Relaxed structures: Pnma GdScO3(110) on P63mc GaN(10-10)

1 cell of GdScO3(110) on 3 of GaN(10-10), with [001] along [0001]; the film is strained by −2.3% and −4.9% in the plane and +2.7% along its normal. The learned potential PET-MAD placed the film on the substrate, for up to three pairs of terminations. DFT then relaxed up to 6 Å on each side of the interface, with the rest of the substrate held and the rest of the film rigid, and the same atoms of each slab alone.

The strained slab of Pnma GdScO3(110) alone (16 Gd, 48 O and 16 Sc atoms), relaxed in r2SCAN+rVV10:
80
Lattice="0 5.1828 0 -9.5471 0 0 0 0 33.6" pbc="T T F"
O -2.481 1.408 7.186
O -4.264 3.919 7.667
Gd -2.146 4.552 7.652
O -0.138 3.353 7.82
Sc -3.755 2.128 8.421
Sc -8.594 4.738 8.61
O -7.178 0.898 8.93
O -0.733 0.204 9.412
Gd -5.453 4.665 9.412
O -2.438 3.11 9.655
O -3.533 0.525 9.784
Gd -0.408 2.321 9.876
O -5.215 2.588 9.933
O -7.953 3.643 10.139
Sc -6.94 1.935 10.749
Sc -2.122 4.719 10.892
O -5.918 0.352 11.513
O -8.682 1.378 11.703
Gd -3.981 1.938 11.722
O -0.696 3.672 11.965
O -1.93 1.1 12.144
O -3.531 4.034 12.252
Gd -8.18 4.483 12.357
O -6.287 2.951 12.572
Sc -0.477 2.029 13.222
Sc -5.25 4.619 13.223
O -4.193 1.088 13.845
Gd -2.29 4.748 14.081
O -6.979 0.08 14.177
O -8.583 3.002 14.365
O -0.272 0.385 14.455
Gd -6.566 2.147 14.744
O -1.846 2.692 14.667
O -4.652 3.664 14.982
Sc -3.603 2.03 15.607
Sc -8.376 4.62 15.608
O -2.552 0.396 16.236
Gd -0.642 1.909 16.471
O -5.361 1.368 16.551
O -8.171 1.055 16.85
O -6.934 3.674 16.765
O -0.227 3.978 17.043
Gd -4.915 4.494 17.136
O -3.016 2.97 17.372
Sc -6.731 2.029 17.994
Sc -1.957 4.619 17.995
O -0.899 1.088 18.617
O -3.686 0.08 18.948
Gd -8.543 4.748 18.853
O -5.29 3.002 19.137
O -6.525 0.385 19.227
O -8.1 2.692 19.438
Gd -3.272 2.147 19.516
O -1.359 3.664 19.754
Sc -0.31 2.03 20.378
Sc -5.083 4.62 20.38
O -8.783 0.362 20.991
Gd -6.93 1.895 21.226
O -2.059 1.401 21.295
O -3.603 3.677 21.405
O -4.902 1.082 21.634
Gd -1.592 4.525 21.844
O -6.415 3.929 21.925
O -9.22 2.943 22.081
Sc -3.45 2.132 22.674
Sc -8.188 4.527 22.821
O -7.157 1.047 23.426
O -0.377 0.034 23.588
O -2.023 3.121 23.749
Gd -5.17 4.938 23.703
O -3.166 0.521 23.924
Gd -0.143 2.068 24.148
O -4.823 2.854 24.172
O -8.017 3.466 24.662
Sc -6.53 2.176 24.94
Sc -1.82 4.722 25.125
O -5.425 0.799 25.735
O -1.325 1.334 25.867
Gd -3.421 1.984 25.869
O -3.053 3.965 26.388

The interface (42 Ga, 16 Gd, 42 N, 48 O and 16 Sc atoms), relaxed in r2SCAN+rVV10:
164
Lattice="0 5.1828 0 -9.5471 0 0 0 0 51.2" pbc="T T F"
N -6.364 3.224 6.691
N -3.182 3.224 6.691
N 0.001 3.224 6.691
Ga -6.366 5.015 6.955
Ga -3.183 5.015 6.955
Ga -0.001 5.015 6.955
Ga -7.954 2.605 7.495
Ga -4.772 2.605 7.495
Ga -1.59 2.605 7.495
N -7.957 0.658 7.569
N -4.774 0.658 7.569
N -1.592 0.658 7.569
N -7.955 3.223 9.416
N -4.773 3.223 9.416
N -1.59 3.223 9.416
Ga -7.957 5.163 9.47
Ga -4.774 5.163 9.47
Ga -1.592 5.163 9.47
N -6.367 0.646 10.334
N -3.184 0.646 10.334
N -0.002 0.646 10.334
Ga -9.546 2.606 10.323
Ga -6.364 2.606 10.323
Ga -3.181 2.606 10.323
Ga -6.365 0 12.172
Ga -3.182 0 12.172
Ga 0 0 12.172
N -6.365 3.23 12.172
N -3.182 3.23 12.172
N 0 3.23 12.172
N -7.956 0.639 13.091
N -4.774 0.639 13.091
N -1.591 0.639 13.091
Ga -7.956 2.591 13.091
Ga -4.774 2.591 13.091
Ga -1.591 2.591 13.091
Ga -7.956 0 14.928
Ga -4.774 0 14.928
Ga -1.591 0 14.928
N -7.956 3.23 14.928
N -4.774 3.23 14.928
N -1.591 3.23 14.928
N -6.365 0.639 15.847
N -3.182 0.639 15.847
N 0 0.639 15.847
Ga -6.365 2.591 15.847
Ga -3.182 2.591 15.847
Ga 0 2.591 15.847
Ga -6.365 0 17.684
Ga -3.182 0 17.684
Ga 0 0 17.684
N -6.365 3.23 17.684
N -3.182 3.23 17.684
N 0 3.23 17.684
N -7.956 0.639 18.603
N -4.774 0.639 18.603
N -1.591 0.639 18.603
Ga -7.956 2.591 18.603
Ga -4.774 2.591 18.603
Ga -1.591 2.591 18.603
Ga -8.005 0.009 20.414
Ga -4.74 0.005 20.445
N -7.977 3.245 20.431
N -4.761 3.23 20.45
N -1.592 3.22 20.456
Ga -1.564 5.181 20.464
N -6.395 0.671 21.201
Ga -6.38 2.606 21.323
N -9.536 0.632 21.436
N -3.138 0.605 21.381
Ga -9.538 2.581 21.353
Ga -3.186 2.551 21.354
Ga -6.467 0.037 22.986
N -0.027 3.249 23.218
N -6.388 3.262 23.162
N -3.198 3.147 23.284
Ga -3.146 5.107 23.286
Ga -9.459 0.024 23.384
N -4.843 0.5 23.775
Ga -1.577 2.383 23.869
Ga -4.848 2.321 23.99
Ga -7.966 2.631 24.097
N -7.836 0.716 24.193
N -1.546 0.569 24.272
Gd -5.673 4.598 25.694
O -5.423 2.4 25.81
O -8.013 3.458 25.825
O -3.643 0.116 26.175
Sc -1.792 5.179 26.65
Sc -7.537 1.83 26.815
O -6.44 0.276 27.543
O -9.304 1.116 27.469
Gd -4.391 1.719 27.764
O -1.145 3.717 27.945
O -2.386 0.988 28.246
O -4.072 3.776 28.358
Gd -8.612 4.391 28.39
O -6.854 2.811 28.487
Sc -0.914 1.979 29.107
Sc -5.685 4.421 29.261
O -4.746 0.93 29.87
Gd -2.695 4.619 29.976
O -7.433 5.095 30.179
O -0.61 0.305 30.349
O -9.03 2.877 30.295
O -2.3 2.517 30.603
Gd -7.01 1.991 30.744
O -5.136 3.499 30.993
Sc -4.043 1.884 31.575
Sc -8.817 4.474 31.574
O -2.986 0.232 32.197
Gd -1.083 1.756 32.433
O -5.772 1.24 32.529
O -7.376 3.501 32.717
O -8.611 0.935 32.807
O -0.639 3.811 33.019
Gd -5.359 4.356 33.096
O -3.445 2.839 33.334
Sc -7.169 1.883 33.96
Sc -2.396 4.473 33.959
O -1.345 0.925 34.588
Gd -8.982 4.594 34.823
O -4.154 5.135 34.903
O -5.727 2.829 35.117
O -6.964 0.266 35.202
O -8.567 2.525 35.395
Gd -3.708 2.009 35.488
O -1.809 3.533 35.724
Sc -0.749 1.884 36.347
Sc -5.524 4.474 36.346
O -9.239 0.232 36.968
Gd -7.336 1.756 37.205
O -2.479 1.24 37.3
O -4.082 3.501 37.489
O -5.318 0.935 37.578
O -6.892 3.811 37.79
Gd -2.065 4.356 37.868
O -0.151 2.839 38.106
Sc -3.875 1.883 38.732
Sc -8.65 4.473 38.73
O -7.579 0.93 39.309
Gd -5.662 4.595 39.548
O -0.836 5.136 39.64
O -2.45 2.914 39.827
O -3.671 0.257 39.94
O -5.27 2.538 40.145
Gd -0.477 2.013 40.203
O -8.042 3.521 40.475
Sc -7.015 1.875 41.017
Sc -2.231 4.524 41.158
O -5.956 0.241 41.693
Gd -4.058 1.86 41.953
O -2.001 1.115 42.111
O -8.746 1.191 42.085
O -0.693 3.54 42.149
O -3.575 3.861 42.544
Gd -8.202 4.288 42.633
O -6.377 2.893 42.751
Sc -0.634 1.986 43.3
Sc -5.203 4.626 43.388
O -4.663 1.244 44.047
O -8.771 2.708 44.442
O -6.971 4.966 44.438
Gd -6.776 1.875 44.608

The strained slab of Pnma GdScO3(110) alone (16 Gd, 48 O and 16 Sc atoms), relaxed in r2SCAN+rVV10:
80
Lattice="0 5.1828 0 -9.5471 0 0 0 0 32" pbc="T T F"
Gd -5.976 4.474 6.454
O -3.944 0.121 6.648
O -5.796 2.348 6.62
O -8.102 3.815 7.05
Sc -7.545 2.026 7.704
Sc -2.542 4.589 7.802
O -6.389 0.286 8.356
Gd -4.545 1.698 8.474
O -9.165 1.285 8.57
O -2.491 0.941 8.966
O -1.228 3.694 9.022
O -4.011 3.823 8.986
Gd -8.682 4.435 9.186
O -6.754 2.819 9.394
Sc -0.961 1.922 9.967
Sc -5.711 4.458 10.091
O -4.721 0.936 10.659
Gd -2.717 4.593 10.908
O -7.429 5.08 11.016
O -9.077 2.848 11.191
O -0.693 0.3 11.276
O -2.359 2.497 11.463
Gd -7.048 1.998 11.575
O -5.101 3.521 11.798
Sc -4.069 1.875 12.42
Sc -8.844 4.465 12.418
O -3.012 0.223 13.041
Gd -1.109 1.747 13.277
O -5.798 1.231 13.373
O -7.402 3.492 13.562
O -8.638 0.926 13.651
O -0.665 3.802 13.863
Gd -5.385 4.347 13.941
O -3.471 2.83 14.179
Sc -7.195 1.875 14.805
Sc -2.422 4.465 14.803
O -1.372 0.916 15.432
Gd -9.009 4.585 15.667
O -4.18 5.126 15.747
O -6.991 0.257 16.046
O -5.753 2.82 15.961
O -8.593 2.516 16.24
Gd -3.735 2 16.332
O -1.835 3.524 16.568
Sc -0.776 1.875 17.191
Sc -5.55 4.465 17.19
O -9.265 0.223 17.813
Gd -7.363 1.747 18.049
O -2.505 1.231 18.145
O -4.109 3.492 18.333
O -5.344 0.926 18.423
O -6.919 3.802 18.635
Gd -2.092 4.347 18.712
O -0.178 2.83 18.951
Sc -3.902 1.875 19.576
Sc -8.676 4.465 19.575
O -7.605 0.921 20.153
Gd -5.688 4.586 20.393
O -0.862 5.128 20.484
O -2.476 2.905 20.672
O -3.697 0.248 20.784
Gd -0.504 2.004 21.048
O -5.297 2.529 20.989
O -8.069 3.513 21.32
Sc -7.042 1.867 21.861
Sc -2.257 4.515 22.002
O -5.983 0.232 22.538
Gd -4.085 1.851 22.798
O -8.772 1.182 22.93
O -2.027 1.106 22.956
O -0.719 3.531 22.994
O -3.601 3.852 23.388
Gd -8.229 4.279 23.477
O -6.404 2.884 23.595
Sc -0.66 1.978 24.144
Sc -5.229 4.617 24.232
O -4.689 1.235 24.891
O -8.798 2.699 25.286
O -6.997 4.957 25.283
Gd -6.802 1.866 25.453
